Relaxed structures from a DFT study of Co on Cu's site at the 1/2⟨110⟩ edge dislocation in Cu (Fm-3m)

They can include metastable forms and reference structures, such as a clean host or a free molecule. Learned potentials proposed many of the starting structures, and made any amorphous part.

The defect in the dipole's cell (CoCu743, net moment 1 μB), relaxed in PBEsol with the first 500 atoms held:
744
Lattice="39.2928 0 0 0.0652 24.6673 2.1821 0 0 8.7284" pbc="T T T"
Cu 5.089 1.185 0.643
Cu 7.713 1.241 0.63
Cu 12.999 1.242 0.629
Cu 15.63 1.194 0.639
Cu 10.354 1.254 0.627
Cu 18.799 7.198 0.646
Cu 26.096 0.787 0.714
Cu 28.706 0.751 0.716
Cu 31.32 0.75 0.717
Cu 33.928 0.782 0.716
Cu 23.487 0.863 0.704
Cu 36.534 0.855 0.705
Cu 20.872 0.974 0.684
Cu 39.145 0.963 0.687
Cu 2.47 1.083 0.664
Cu 18.251 1.096 0.66
Cu 4.413 7.314 0.707
Cu 16.393 7.328 0.745
Cu 6.801 7.376 0.841
Cu 14.007 7.36 0.882
Cu 9.194 7.347 0.952
Cu 11.606 7.337 0.968
Cu 11.69 3.262 1.247
Cu 1.09 3.043 1.344
Cu 19.637 3.057 1.338
Cu 3.714 3.163 1.313
Cu 6.355 3.248 1.277
Cu 14.358 3.248 1.267
Cu 17.007 3.177 1.303
Cu 9.016 3.266 1.251
Cu 35.009 8.998 1.342
Cu 27.433 2.8 1.384
Cu 30.016 2.782 1.385
Cu 32.599 2.797 1.386
Cu 35.184 2.846 1.381
Cu 22.25 2.94 1.364
Cu 24.846 2.852 1.379
Cu 37.776 2.931 1.367
Cu 37.483 9.075 1.36
Cu 0.648 9.191 1.385
Cu 3.089 9.328 1.43
Cu 37.361 15.303 1.44
Cu 5.526 9.432 1.498
Cu 15.269 9.433 1.52
Cu 0.508 15.44 1.487
Cu 2.964 15.559 1.514
Cu 5.437 15.64 1.531
Cu 7.921 15.679 1.546
Cu 12.893 15.679 1.548
Cu 10.399 9.442 1.607
Cu 12.832 9.444 1.587
Cu 7.966 9.455 1.571
Cu 10.407 15.689 1.554
Cu 10.356 5.27 1.825
Cu 13.034 5.269 1.841
Cu 4.961 5.233 1.935
Cu 15.742 5.24 1.909
Cu 7.671 5.276 1.856
Cu 21.044 5.02 2.031
Cu 38.989 5.01 2.039
Cu 2.3 5.124 2.001
Cu 18.425 5.138 1.986
Cu 28.745 4.833 2.072
Cu 31.298 4.831 2.073
Cu 23.625 4.925 2.056
Cu 26.189 4.862 2.068
Cu 33.853 4.858 2.071
Cu 36.414 4.918 2.061
Cu 36.209 11.102 2.103
Cu 38.665 11.208 2.132
Cu 1.818 11.341 2.164
Cu 4.266 11.46 2.203
Cu 6.72 11.522 2.248
Cu 36.041 17.319 2.158
Cu 38.456 17.451 2.243
Cu 32.718 23.4 2.246
Cu 35.344 23.451 2.234
Cu 37.963 23.549 2.213
Cu 1.288 23.669 2.191
Cu 19.561 23.681 2.189
Cu 3.9 23.779 2.171
Cu 16.947 23.789 2.17
Cu 6.506 23.856 2.16
Cu 9.114 23.892 2.158
Cu 11.727 23.894 2.159
Cu 14.338 23.862 2.16
Cu 9.175 11.532 2.286
Cu 11.625 11.528 2.291
Cu 14.078 11.518 2.26
Cu 1.626 17.575 2.27
Cu 4.123 17.67 2.273
Cu 6.636 17.729 2.274
Cu 14.188 17.732 2.275
Cu 9.154 17.755 2.276
Cu 11.671 17.755 2.277
Cu 3.779 1.138 2.835
Cu 6.399 1.22 2.817
Cu 14.316 1.224 2.814
Cu 16.941 1.15 2.831
Cu 9.031 1.251 2.81
Cu 11.678 1.251 2.809
Cu 32.547 6.896 2.782
Cu 35.064 6.934 2.784
Cu 37.572 7.008 2.784
Cu 0.765 7.115 2.794
Cu 3.209 7.248 2.841
Cu 30.013 0.746 2.898
Cu 24.791 0.82 2.893
Cu 27.4 0.765 2.898
Cu 32.625 0.761 2.899
Cu 35.231 0.814 2.894
Cu 22.18 0.915 2.877
Cu 37.838 0.906 2.879
Cu 1.16 1.023 2.858
Cu 19.562 1.036 2.854
Cu 17.591 7.269 2.869
Cu 37.408 13.226 2.871
Cu 0.561 13.357 2.907
Cu 3.01 13.484 2.937
Cu 5.608 7.36 2.953
Cu 15.2 7.36 2.996
Cu 5.47 13.57 2.965
Cu 7.936 13.607 2.993
Cu 10.403 13.612 3.007
Cu 12.869 13.604 2.997
Cu 0.148 19.567 3.039
Cu 2.738 19.674 3.008
Cu 5.306 19.753 2.991
Cu 7.864 19.8 2.985
Cu 10.417 19.815 2.985
Cu 12.971 19.803 2.987
Cu 15.529 19.76 2.993
Cu 12.81 7.347 3.118
Cu 7.995 7.365 3.088
Cu 36.807 19.45 3.092
Cu 10.399 7.336 3.155
Cu 7.683 3.263 3.444
Cu 10.353 3.264 3.428
Cu 13.026 3.259 3.437
Cu 20.946 2.996 3.534
Cu 39.077 2.984 3.539
Cu 2.4 3.104 3.512
Cu 18.324 3.12 3.504
Cu 5.032 3.214 3.477
Cu 15.685 3.222 3.467
Cu 33.767 8.975 3.517
Cu 36.248 9.031 3.533
Cu 26.14 2.821 3.565
Cu 28.725 2.787 3.567
Cu 31.308 2.786 3.568
Cu 33.891 2.817 3.567
Cu 23.549 2.892 3.555
Cu 36.479 2.884 3.558
Cu 38.715 9.129 3.553
Cu 1.87 9.259 3.587
Cu 4.307 9.389 3.643
Cu 36.143 15.245 3.589
Cu 38.58 15.371 3.648
Cu 14.05 9.445 3.74
Cu 16.489 9.4 3.664
Cu 6.747 9.452 3.719
Cu 1.733 15.503 3.684
Cu 4.199 15.605 3.705
Cu 6.678 15.664 3.721
Cu 9.164 15.687 3.733
Cu 11.65 15.686 3.735
Cu 14.135 15.665 3.723
Cu 38.032 21.527 3.731
Cu 1.356 21.648 3.703
Cu 3.956 21.751 3.683
Cu 6.545 21.821 3.673
Cu 14.296 21.827 3.674
Cu 16.885 21.76 3.683
Cu 9.128 21.856 3.671
Cu 11.711 21.858 3.672
Cu 9.183 9.448 3.778
Cu 11.615 9.441 3.786
Cu 35.399 21.422 3.766
Cu 9.018 5.274 4.016
Cu 11.693 5.269 4.009
Cu 17.093 5.196 4.133
Cu 6.315 5.265 4.074
Cu 14.385 5.262 4.051
Cu 24.909 4.889 4.246
Cu 35.132 4.884 4.25
Cu 22.338 4.968 4.228
Cu 37.699 4.961 4.234
Cu 0.993 5.065 4.204
Cu 19.741 5.077 4.194
Cu 3.622 5.183 4.154
Cu 27.468 4.844 4.253
Cu 30.021 4.828 4.255
Cu 32.575 4.841 4.255
Cu 34.978 11.068 4.271
Cu 37.438 11.149 4.3
Cu 0.595 11.273 4.329
Cu 5.203 23.822 4.347
Cu 15.642 23.831 4.346
Cu 7.809 23.879 4.34
Cu 10.42 23.897 4.341
Cu 13.033 23.882 4.341
Cu 3.041 11.406 4.365
Cu 5.492 11.499 4.407
Cu 15.305 11.501 4.418
Cu 37.243 17.382 4.391
Cu 0.389 17.517 4.444
Cu 31.399 23.391 4.43
Cu 34.033 23.419 4.424
Cu 36.653 23.495 4.406
Cu 39.272 23.609 4.384
Cu 2.595 23.727 4.363
Cu 18.253 23.739 4.361
Cu 7.948 11.531 4.452
Cu 10.4 11.53 4.475
Cu 12.851 11.526 4.461
Cu 2.872 17.626 4.455
Cu 5.379 17.704 4.455
Cu 7.895 17.745 4.457
Cu 12.93 17.747 4.459
Cu 10.413 17.758 4.459
Cu 20.872 0.974 5.048
Cu 2.47 1.083 5.029
Cu 18.251 1.096 5.024
Cu 5.089 1.185 5.007
Cu 7.713 1.241 4.994
Cu 12.999 1.242 4.993
Cu 15.63 1.194 5.003
Cu 10.354 1.254 4.991
Cu 31.288 6.888 4.963
Cu 33.806 6.911 4.966
Cu 36.32 6.966 4.966
Cu 38.819 7.058 4.969
Cu 1.993 7.179 4.992
Cu 18.799 7.198 5.011
Cu 36.183 13.174 5.033
Cu 26.096 0.787 5.079
Cu 28.706 0.751 5.08
Cu 31.32 0.75 5.081
Cu 33.928 0.782 5.08
Cu 23.487 0.863 5.068
Cu 36.534 0.855 5.07
Cu 39.145 0.963 5.051
Cu 4.413 7.314 5.071
Cu 16.393 7.328 5.109
Cu 38.631 13.289 5.072
Cu 1.784 13.423 5.105
Cu 4.239 13.533 5.133
Cu 6.801 7.376 5.206
Cu 14.007 7.36 5.246
Cu 6.703 13.594 5.162
Cu 9.17 13.612 5.185
Cu 11.636 13.61 5.187
Cu 14.101 13.593 5.167
Cu 38.132 19.508 5.243
Cu 1.447 19.623 5.204
Cu 4.023 19.717 5.18
Cu 6.586 19.781 5.169
Cu 9.141 19.811 5.166
Cu 11.694 19.812 5.167
Cu 14.249 19.785 5.171
Cu 9.194 7.347 5.316
Cu 11.606 7.337 5.332
Cu 35.464 19.403 5.313
Cu 6.355 3.248 5.641
Cu 14.358 3.248 5.632
Cu 9.016 3.266 5.615
Cu 11.69 3.262 5.612
Cu 27.433 2.8 5.749
Cu 35.184 2.846 5.746
Cu 22.25 2.94 5.728
Cu 24.846 2.852 5.743
Cu 37.776 2.931 5.731
Cu 1.09 3.043 5.708
Cu 19.637 3.057 5.702
Cu 3.714 3.163 5.677
Cu 17.007 3.177 5.668
Cu 35.009 8.998 5.707
Cu 37.483 9.075 5.724
Cu 30.016 2.782 5.75
Cu 32.599 2.797 5.75
Cu 0.648 9.191 5.75
Cu 3.089 9.328 5.794
Cu 37.361 15.303 5.804
Cu 5.526 9.432 5.862
Cu 15.269 9.433 5.884
Cu 7.966 9.455 5.936
Cu 0.508 15.44 5.851
Cu 2.964 15.559 5.878
Cu 5.437 15.64 5.896
Cu 7.921 15.679 5.91
Cu 10.407 15.689 5.918
Cu 12.893 15.679 5.912
Cu 36.717 21.469 5.93
Cu 39.343 21.589 5.898
Cu 2.658 21.703 5.874
Cu 5.251 21.791 5.859
Cu 7.837 21.843 5.854
Cu 13.003 21.847 5.855
Cu 15.589 21.798 5.86
Cu 10.42 21.861 5.854
Cu 10.399 9.442 5.971
Cu 12.832 9.444 5.951
Cu 34.075 21.391 5.966
Cu 7.671 5.276 6.22
Cu 10.356 5.27 6.189
Cu 13.034 5.268 6.205
Cu 18.425 5.138 6.35
Cu 4.961 5.233 6.299
Cu 15.742 5.24 6.273
Cu 28.745 4.833 6.436
Cu 31.298 4.831 6.437
Cu 23.625 4.925 6.421
Cu 26.189 4.862 6.432
Cu 33.853 4.858 6.435
Cu 36.414 4.918 6.425
Cu 21.044 5.02 6.395
Cu 38.989 5.01 6.403
Cu 2.3 5.124 6.365
Cu 36.209 11.102 6.468
Cu 38.665 11.208 6.496
Cu 1.818 11.341 6.528
Cu 36.041 17.319 6.522
Cu 3.9 23.779 6.536
Cu 16.947 23.789 6.534
Cu 6.506 23.856 6.524
Cu 9.114 23.892 6.523
Cu 11.727 23.894 6.523
Cu 14.338 23.862 6.525
Cu 4.266 11.46 6.567
Cu 6.72 11.522 6.612
Cu 9.175 11.532 6.65
Cu 14.078 11.518 6.624
Cu 38.456 17.451 6.607
Cu 1.626 17.575 6.634
Cu 4.123 17.67 6.637
Cu 6.636 17.729 6.638
Cu 14.188 17.732 6.639
Cu 9.154 17.755 6.641
Cu 11.671 17.755 6.642
Cu 32.718 23.4 6.61
Cu 35.344 23.451 6.598
Cu 37.963 23.549 6.577
Cu 1.288 23.669 6.555
Cu 19.561 23.681 6.553
Cu 11.625 11.528 6.655
Cu 32.547 6.896 7.146
Cu 35.064 6.934 7.148
Cu 37.572 7.008 7.148
Cu 22.18 0.915 7.241
Cu 37.838 0.906 7.243
Cu 1.16 1.023 7.222
Cu 19.562 1.036 7.218
Cu 3.779 1.138 7.199
Cu 6.399 1.22 7.181
Cu 14.316 1.224 7.178
Cu 16.941 1.15 7.195
Cu 9.031 1.251 7.173
Cu 11.678 1.251 7.173
Cu 0.765 7.115 7.157
Cu 3.209 7.248 7.204
Cu 17.591 7.269 7.233
Cu 37.408 13.226 7.235
Cu 30.013 0.746 7.262
Cu 24.791 0.82 7.256
Cu 27.4 0.765 7.262
Cu 32.625 0.761 7.263
Cu 35.231 0.814 7.258
Cu 5.608 7.36 7.316
Cu 0.561 13.357 7.271
Cu 3.01 13.484 7.302
Cu 5.47 13.57 7.33
Cu 7.864 19.8 7.349
Cu 10.417 19.815 7.349
Cu 15.2 7.36 7.36
Cu 7.936 13.607 7.357
Cu 10.403 13.612 7.371
Cu 12.869 13.604 7.362
Cu 0.148 19.567 7.403
Cu 2.738 19.674 7.372
Cu 5.306 19.753 7.355
Cu 12.971 19.803 7.351
Cu 15.529 19.76 7.357
Cu 10.399 7.336 7.519
Cu 12.809 7.347 7.482
Cu 7.995 7.365 7.452
Cu 36.807 19.45 7.456
Cu 5.032 3.214 7.841
Cu 15.685 3.222 7.83
Cu 7.683 3.263 7.808
Cu 10.353 3.264 7.792
Cu 13.026 3.259 7.801
Cu 26.14 2.821 7.929
Cu 28.725 2.787 7.931
Cu 31.308 2.786 7.932
Cu 33.891 2.817 7.931
Cu 23.549 2.892 7.919
Cu 36.479 2.884 7.921
Cu 20.946 2.996 7.898
Cu 39.077 2.984 7.902
Cu 2.4 3.104 7.875
Cu 18.324 3.12 7.868
Cu 33.767 8.975 7.881
Cu 36.248 9.031 7.896
Cu 38.715 9.129 7.917
Cu 1.87 9.259 7.951
Cu 4.307 9.389 8.007
Cu 16.489 9.4 8.028
Cu 36.143 15.245 7.954
Cu 38.58 15.371 8.013
Cu 1.733 15.503 8.049
Cu 3.956 21.751 8.048
Cu 6.545 21.821 8.037
Cu 14.296 21.827 8.038
Cu 16.885 21.76 8.048
Cu 9.128 21.856 8.036
Cu 11.711 21.858 8.036
Cu 9.183 9.448 8.142
Cu 14.05 9.445 8.104
Cu 6.747 9.452 8.083
Cu 4.199 15.605 8.07
Cu 6.678 15.664 8.086
Cu 9.164 15.687 8.098
Cu 11.65 15.686 8.099
Cu 14.135 15.665 8.088
Cu 35.399 21.422 8.13
Cu 38.032 21.527 8.095
Cu 1.356 21.648 8.067
Cu 11.615 9.441 8.15
Cu 6.315 5.265 8.438
Cu 9.018 5.274 8.38
Cu 11.693 5.269 8.373
Cu 14.385 5.262 8.414
Cu 3.622 5.183 8.518
Cu 17.093 5.196 8.497
Cu 27.468 4.844 8.616
Cu 30.021 4.828 8.618
Cu 32.575 4.841 8.619
Cu 24.909 4.889 8.609
Cu 35.132 4.884 8.613
Cu 22.338 4.968 8.592
Cu 37.699 4.961 8.597
Cu 0.993 5.065 8.568
Cu 19.741 5.077 8.558
Cu 34.978 11.068 8.635
Cu 37.438 11.149 8.663
Cu 0.595 11.273 8.693
Cu 3.041 11.406 8.729
Cu 39.272 23.609 8.749
Cu 2.595 23.727 8.727
Cu 18.253 23.739 8.725
Cu 5.203 23.822 8.711
Cu 15.642 23.831 8.711
Cu 7.809 23.879 8.705
Cu 10.42 23.897 8.706
Cu 13.033 23.882 8.706
Cu 5.492 11.499 8.771
Cu 7.948 11.531 8.816
Cu 10.4 11.53 8.839
Cu 12.851 11.526 8.825
Cu 15.305 11.501 8.782
Cu 37.243 17.382 8.756
Cu 0.389 17.517 8.809
Cu 2.872 17.626 8.82
Cu 5.379 17.704 8.82
Cu 7.895 17.745 8.822
Cu 12.93 17.747 8.823
Cu 10.413 17.758 8.824
Cu 31.399 23.391 8.795
Cu 34.033 23.419 8.789
Cu 36.653 23.495 8.771
Cu 31.288 6.888 9.327
Cu 33.806 6.911 9.329
Cu 36.32 6.966 9.33
Cu 38.819 7.058 9.332
Cu 1.993 7.179 9.356
Cu 36.183 13.174 9.398
Cu 38.631 13.289 9.437
Cu 1.784 13.423 9.47
Cu 4.239 13.533 9.498
Cu 6.703 13.594 9.527
Cu 9.17 13.612 9.549
Cu 14.101 13.593 9.532
Cu 4.023 19.717 9.545
Cu 6.586 19.781 9.534
Cu 9.141 19.811 9.531
Cu 11.694 19.812 9.532
Cu 14.249 19.785 9.536
Cu 11.636 13.61 9.552
Cu 38.132 19.508 9.608
Cu 1.447 19.623 9.568
Cu 35.464 19.403 9.677
Cu 2.658 21.703 10.239
Cu 5.251 21.791 10.224
Cu 7.837 21.843 10.218
Cu 13.003 21.847 10.22
Cu 15.589 21.798 10.224
Cu 10.42 21.861 10.219
Cu 34.075 21.391 10.331
Cu 36.717 21.469 10.295
Cu 39.343 21.589 10.263
Cu 25.071 9.008 1.344
Cu 27.552 8.968 1.328
Cu 30.037 8.955 1.322
Cu 32.524 8.962 1.328
Cu 22.6 9.088 1.366
Cu 20.147 9.207 1.397
Cu 17.708 9.345 1.448
Co 25.182 15.217 1.363
Cu 34.924 15.206 1.37
Cu 22.752 15.309 1.432
Cu 20.305 15.45 1.482
Cu 15.375 15.644 1.532
Cu 17.848 15.568 1.512
Cu 28.845 17.305 1.914
Cu 31.257 17.299 1.919
Cu 26.447 17.269 2.009
Cu 33.653 17.269 2.021
Cu 28.811 11.035 2.053
Cu 31.277 11.031 2.054
Cu 33.745 11.046 2.075
Cu 23.883 11.117 2.105
Cu 26.345 11.058 2.074
Cu 21.429 11.221 2.137
Cu 24.068 17.311 2.144
Cu 18.982 11.357 2.172
Cu 16.533 11.468 2.212
Cu 21.658 17.459 2.236
Cu 27.43 23.403 2.247
Cu 30.076 23.391 2.249
Cu 24.802 23.456 2.236
Cu 22.182 23.558 2.212
Cu 19.197 17.585 2.267
Cu 16.701 17.677 2.273
Cu 24.998 6.941 2.783
Cu 27.512 6.9 2.781
Cu 30.029 6.885 2.78
Cu 22.495 7.018 2.787
Cu 20.019 7.13 2.805
Cu 27.598 13.119 2.782
Cu 30.048 13.114 2.764
Cu 32.5 13.112 2.784
Cu 34.956 13.139 2.828
Cu 25.144 13.16 2.817
Cu 22.691 13.236 2.871
Cu 20.246 13.37 2.907
Cu 17.795 13.494 2.939
Cu 15.334 13.572 2.97
Cu 20.692 19.577 3.041
Cu 18.099 19.684 3.009
Cu 23.333 19.453 3.097
Cu 26.04 19.381 3.183
Cu 28.731 19.373 3.23
Cu 31.407 19.37 3.227
Cu 34.108 19.375 3.173
Cu 23.833 9.042 3.536
Cu 26.31 8.984 3.517
Cu 28.795 8.958 3.505
Cu 31.281 8.956 3.506
Cu 26.397 15.203 3.498
Cu 28.833 15.202 3.455
Cu 31.265 15.197 3.459
Cu 33.702 15.19 3.513
Cu 21.37 9.142 3.561
Cu 18.926 9.278 3.602
Cu 23.968 15.253 3.573
Cu 21.528 15.379 3.641
Cu 19.081 15.513 3.681
Cu 16.615 15.611 3.705
Cu 22.107 21.536 3.732
Cu 19.488 21.659 3.703
Cu 24.744 21.425 3.77
Cu 27.4 21.386 3.802
Cu 30.072 21.379 3.812
Cu 32.745 21.379 3.798
Cu 27.644 17.294 4.133
Cu 30.053 17.308 4.086
Cu 32.459 17.283 4.142
Cu 27.578 11.042 4.243
Cu 30.044 11.032 4.232
Cu 32.511 11.035 4.245
Cu 25.114 11.081 4.27
Cu 22.655 11.161 4.303
Cu 20.205 11.289 4.336
Cu 25.257 17.287 4.263
Cu 34.846 17.278 4.274
Cu 17.758 11.419 4.373
Cu 22.866 17.387 4.384
Cu 20.431 17.525 4.438
Cu 26.114 23.425 4.424
Cu 28.752 23.394 4.431
Cu 23.492 23.502 4.407
Cu 20.87 23.62 4.383
Cu 17.951 17.636 4.453
Cu 15.445 17.709 4.456
Cu 26.254 6.916 4.964
Cu 28.77 6.89 4.963
Cu 23.744 6.974 4.966
Cu 21.253 7.069 4.975
Cu 26.37 13.13 4.981
Cu 28.823 13.116 4.951
Cu 31.274 13.112 4.953
Cu 33.728 13.119 4.987
Cu 23.916 13.186 5.029
Cu 21.468 13.301 5.072
Cu 19.021 13.436 5.106
Cu 16.565 13.54 5.137
Cu 22.004 19.517 5.247
Cu 19.391 19.634 5.205
Cu 16.812 19.727 5.181
Cu 24.678 19.408 5.322
Cu 27.388 19.374 5.397
Cu 30.07 19.374 5.417
Cu 32.753 19.368 5.389
Cu 30.049 15.202 5.632
Cu 25.071 9.006 5.708
Cu 27.552 8.968 5.692
Cu 30.037 8.955 5.686
Cu 32.524 8.962 5.692
Cu 22.6 9.087 5.73
Cu 25.181 15.216 5.728
Cu 27.617 15.198 5.659
Cu 32.483 15.19 5.663
Cu 34.923 15.206 5.734
Cu 20.147 9.208 5.761
Cu 17.708 9.345 5.812
Cu 22.746 15.311 5.798
Cu 20.306 15.45 5.847
Cu 15.376 15.644 5.897
Cu 17.85 15.568 5.876
Cu 23.423 21.477 5.933
Cu 20.795 21.598 5.898
Cu 18.184 21.714 5.874
Cu 26.068 21.399 5.97
Cu 28.735 21.38 5.992
Cu 31.411 21.378 5.99
Cu 28.846 17.305 6.278
Cu 31.259 17.3 6.283
Cu 28.811 11.035 6.418
Cu 31.277 11.031 6.418
Cu 33.744 11.046 6.439
Cu 26.345 11.056 6.438
Cu 26.45 17.279 6.375
Cu 33.654 17.269 6.386
Cu 23.883 11.114 6.469
Cu 21.429 11.221 6.502
Cu 18.983 11.357 6.535
Cu 24.065 17.324 6.515
Cu 16.533 11.468 6.577
Cu 21.654 17.46 6.6
Cu 19.195 17.586 6.631
Cu 16.7 17.677 6.637
Cu 27.431 23.404 6.611
Cu 30.075 23.389 6.613
Cu 24.802 23.457 6.6
Cu 22.181 23.559 6.577
Cu 24.998 6.941 7.148
Cu 27.511 6.9 7.145
Cu 30.029 6.886 7.144
Cu 27.596 13.12 7.145
Cu 30.047 13.114 7.129
Cu 32.5 13.112 7.149
Cu 22.495 7.018 7.151
Cu 20.02 7.13 7.169
Cu 25.143 13.148 7.188
Cu 34.956 13.139 7.193
Cu 22.692 13.237 7.235
Cu 20.246 13.37 7.271
Cu 17.795 13.494 7.304
Cu 15.334 13.573 7.334
Cu 20.692 19.578 7.406
Cu 18.099 19.684 7.373
Cu 26.031 19.379 7.548
Cu 34.107 19.375 7.538
Cu 23.331 19.459 7.463
Cu 28.731 19.373 7.595
Cu 31.408 19.371 7.592
Cu 28.833 15.202 7.822
Cu 31.265 15.197 7.822
Cu 23.834 9.042 7.901
Cu 26.31 8.984 7.882
Cu 28.795 8.958 7.87
Cu 31.281 8.956 7.87
Cu 21.371 9.142 7.926
Cu 26.395 15.198 7.882
Cu 33.702 15.19 7.878
Cu 18.927 9.278 7.966
Cu 23.964 15.251 7.957
Cu 21.527 15.381 8.008
Cu 19.08 15.514 8.045
Cu 16.615 15.611 8.069
Cu 24.744 21.426 8.135
Cu 22.106 21.537 8.097
Cu 19.487 21.659 8.067
Cu 27.399 21.383 8.166
Cu 30.073 21.38 8.176
Cu 32.746 21.379 8.163
Cu 30.053 17.307 8.449
Cu 27.646 17.294 8.496
Cu 32.459 17.282 8.507
Cu 27.577 11.044 8.608
Cu 30.043 11.032 8.597
Cu 32.51 11.036 8.609
Cu 25.114 11.081 8.636
Cu 25.258 17.273 8.634
Cu 34.847 17.278 8.638
Cu 22.656 11.164 8.668
Cu 20.206 11.289 8.7
Cu 17.759 11.42 8.737
Cu 22.865 17.389 8.746
Cu 20.87 23.62 8.747
Cu 20.431 17.527 8.804
Cu 17.951 17.636 8.817
Cu 15.445 17.709 8.82
Cu 26.114 23.424 8.789
Cu 28.751 23.393 8.795
Cu 23.492 23.502 8.771
Cu 26.254 6.916 9.328
Cu 28.77 6.89 9.327
Cu 23.744 6.975 9.331
Cu 21.253 7.069 9.339
Cu 28.82 13.117 9.316
Cu 31.272 13.112 9.316
Cu 26.366 13.139 9.35
Cu 33.727 13.119 9.352
Cu 23.921 13.196 9.397
Cu 21.47 13.301 9.436
Cu 19.023 13.436 9.47
Cu 16.566 13.54 9.501
Cu 16.812 19.726 9.546
Cu 22.003 19.518 9.612
Cu 19.39 19.635 9.569
Cu 24.679 19.403 9.687
Cu 27.391 19.373 9.763
Cu 30.068 19.373 9.78
Cu 32.752 19.367 9.754
Cu 27.61 15.198 10.023
Cu 30.05 15.202 9.997
Cu 32.484 15.19 10.027
Cu 18.184 21.714 10.238
Cu 26.068 21.396 10.334
Cu 23.425 21.473 10.297
Cu 20.794 21.599 10.263
Cu 28.737 21.383 10.356
Cu 31.41 21.378 10.354
